Relaxed structures: Cmc21 BaMgF4(010) on Cmcm Sr2Ta2O7(010)

1 cell of BaMgF4(010) on 1 of Sr2Ta2O7(010), with [100] along [100]; the film is strained by −1.3% and −3.7% in the plane and +2.0% along its normal. The learned potential PET-MAD placed the film on the substrate, for up to three pairs of terminations. DFT then relaxed up to 6 Å on each side of the interface, with the rest of the substrate held and the rest of the film rigid, and the same atoms of each slab alone.

The strained slab of Cmc21 BaMgF4(010) alone (6 Ba, 24 F and 6 Mg atoms), relaxed in r2SCAN+rVV10:
36
Lattice="3.9549 0 0 0 5.6893 0 0 0 33.6" pbc="T T F"
F 1.976 2.819 6.723
F 1.976 5.685 6.996
Ba 3.953 4.231 7.601
Mg 1.977 1.513 8.146
F 3.954 1.51 8.332
F 1.977 3.161 9.29
F 1.977 0.356 9.775
F 0 4.384 10.672
Mg 1.977 4.366 10.807
Ba 3.954 1.367 11.611
F 1.977 2.901 12.021
F 1.978 5.52 12.379
F 0 2.676 13.952
F 3.954 0.057 14.309
Ba 1.978 4.202 14.682
Mg 0.001 1.529 15.534
F 1.978 1.545 15.646
F 0 3.265 16.473
F 0.001 0.421 17.125
F 1.978 4.389 17.951
Mg 0.001 4.374 18.063
Ba 1.977 1.357 18.914
F 0 2.901 19.287
F 0 5.52 19.645
F 1.978 2.676 21.218
F 1.977 0.057 21.575
Ba 0 4.202 21.948
Mg 1.979 1.522 22.794
F 0.001 1.54 22.921
F 1.977 3.21 23.81
F 1.978 0.333 24.321
F 3.954 4.354 25.268
Mg 1.977 4.355 25.438
Ba 3.952 1.381 26.008
F 1.976 2.837 26.59
F 1.977 5.648 26.879
